Relaxed structures: I-42d CuGaS2(110) on Fm-3m BaS(100)

3 cells of CuGaS2(110) on 6 of BaS(100), with [1-11] along [001]; the film is strained by +4.9% and −0.8% in the plane and −1.4% along its normal. The learned potential PET-MAD placed the film on the substrate, for up to three pairs of terminations. DFT then relaxed up to 6 Å on each side of the interface, with the rest of the substrate held and the rest of the film rigid, and the same atoms of each slab alone.

The strained slab of I-42d CuGaS2(110) alone (36 Cu, 36 Ga and 72 S atoms), relaxed in r2SCAN+rVV10:
144
Lattice="4.517 4.517 0 -13.551 13.551 0 0 0 34.56" pbc="T T F"
S 2.892 4.398 6.829
S -4.637 5.904 6.829
S -7.648 11.926 6.83
S -0.863 5.105 7.122
S -3.874 11.128 7.122
S -11.402 12.634 7.122
Cu 0.374 0.422 7.616
Ga 1.285 5.651 7.601
Cu -2.638 6.444 7.616
Ga -6.244 7.156 7.601
Cu -5.649 12.467 7.616
Ga -9.255 13.179 7.601
Cu 2.733 3.254 8.792
Cu -0.277 9.275 8.792
Cu -7.804 10.778 8.792
S 1.329 7.466 8.948
S -6.199 8.971 8.948
S -9.21 14.994 8.948
S 0.652 2.199 8.972
Ga -1.061 3.785 8.967
S -2.359 8.221 8.973
Ga -4.072 9.808 8.968
S -5.371 14.244 8.973
Ga -7.083 15.831 8.968
Ga 0.502 0.804 10.797
S 2.908 4.408 10.801
S -0.879 5.158 10.822
S -4.62 5.914 10.801
Cu 1.251 6.056 10.786
Ga -2.51 6.827 10.797
Cu -6.277 7.562 10.786
S -3.89 11.181 10.822
S -7.631 11.936 10.801
S -11.419 12.687 10.822
Ga -5.521 12.849 10.797
Cu -9.288 13.585 10.786
S 0.639 2.14 12.66
Ga 2.741 3.06 12.67
Cu -0.991 3.788 12.652
S 1.387 7.429 12.652
S -2.372 8.162 12.66
S -6.141 8.935 12.652
Ga -0.27 9.083 12.67
Cu -4.002 9.81 12.652
Ga -7.798 10.588 12.67
S -5.383 14.185 12.66
S -9.152 14.957 12.652
Cu -7.013 15.833 12.652
Cu 0.514 0.777 14.51
S 2.893 4.419 14.513
S -0.866 5.149 14.505
S -4.636 5.924 14.513
Ga 1.235 6.071 14.496
Cu -2.497 6.799 14.51
Ga -6.293 7.577 14.496
S -3.878 11.172 14.505
S -7.647 11.947 14.513
S -11.406 12.678 14.505
Cu -5.508 12.822 14.51
Ga -9.305 13.6 14.496
S 0.635 2.159 16.351
Cu 2.774 3.035 16.351
Ga -1.023 3.813 16.369
S 1.392 7.409 16.359
S -2.377 8.182 16.351
S -6.136 8.915 16.359
Cu -0.238 9.057 16.351
Ga -4.034 9.835 16.369
Cu -7.766 10.563 16.351
S -5.388 14.205 16.351
S -9.148 14.938 16.359
Ga -7.045 15.858 16.369
Ga 0.482 0.802 18.195
S 2.898 4.397 18.204
S -0.871 5.172 18.212
S -4.63 5.902 18.204
Cu 1.267 6.047 18.209
Ga -2.529 6.824 18.195
Cu -6.261 7.552 18.209
S -3.883 11.194 18.212
S -7.642 11.925 18.204
S -11.411 12.7 18.212
Ga -5.54 12.847 18.195
Cu -9.273 13.575 18.209
Cu -0.991 3.788 20.05
Cu -4.002 9.81 20.05
Cu -7.013 15.833 20.05
S 0.639 2.14 20.058
Ga 2.741 3.06 20.068
S 1.387 7.429 20.05
S -2.372 8.162 20.058
S -6.141 8.935 20.05
Ga -0.27 9.083 20.068
Ga -7.798 10.588 20.068
S -5.383 14.185 20.058
S -9.152 14.957 20.05
Cu 0.514 0.777 21.907
S 2.893 4.419 21.911
S -0.866 5.149 21.902
S -4.636 5.924 21.911
Ga 1.235 6.071 21.894
Cu -2.497 6.799 21.907
Ga -6.293 7.577 21.894
S -3.878 11.172 21.902
S -7.647 11.947 21.911
S -11.406 12.678 21.902
Cu -5.508 12.822 21.907
Ga -9.305 13.6 21.894
S 0.631 2.149 23.738
S -2.38 8.172 23.738
S -5.392 14.194 23.738
Cu 2.768 3.028 23.775
Ga -1.003 3.819 23.77
S 1.404 7.423 23.756
S -6.124 8.928 23.756
Cu -0.243 9.051 23.775
Ga -4.015 9.842 23.77
Cu -7.771 10.556 23.775
S -9.136 14.951 23.756
Ga -7.026 15.864 23.77
Ga 0.439 0.762 25.584
S 2.831 4.45 25.611
S -0.85 5.207 25.593
S -4.697 5.956 25.611
Ga -2.572 6.784 25.584
S -3.861 11.23 25.593
S -7.708 11.978 25.611
S -11.389 12.735 25.593
Ga -5.583 12.807 25.584
Cu 1.233 6.287 25.757
Cu -6.295 7.793 25.757
Cu -9.306 13.816 25.757
Cu -1.122 3.413 26.927
Ga -0.221 8.65 26.948
Cu -4.134 9.436 26.927
Ga -7.749 10.155 26.948
Cu -7.145 15.458 26.927
Ga -10.761 16.178 26.948
S 0.65 2.08 27.428
S -2.361 8.103 27.428
S -5.372 14.125 27.428
S 1.383 7.41 27.732
S -6.145 8.915 27.732
S -9.157 14.938 27.732
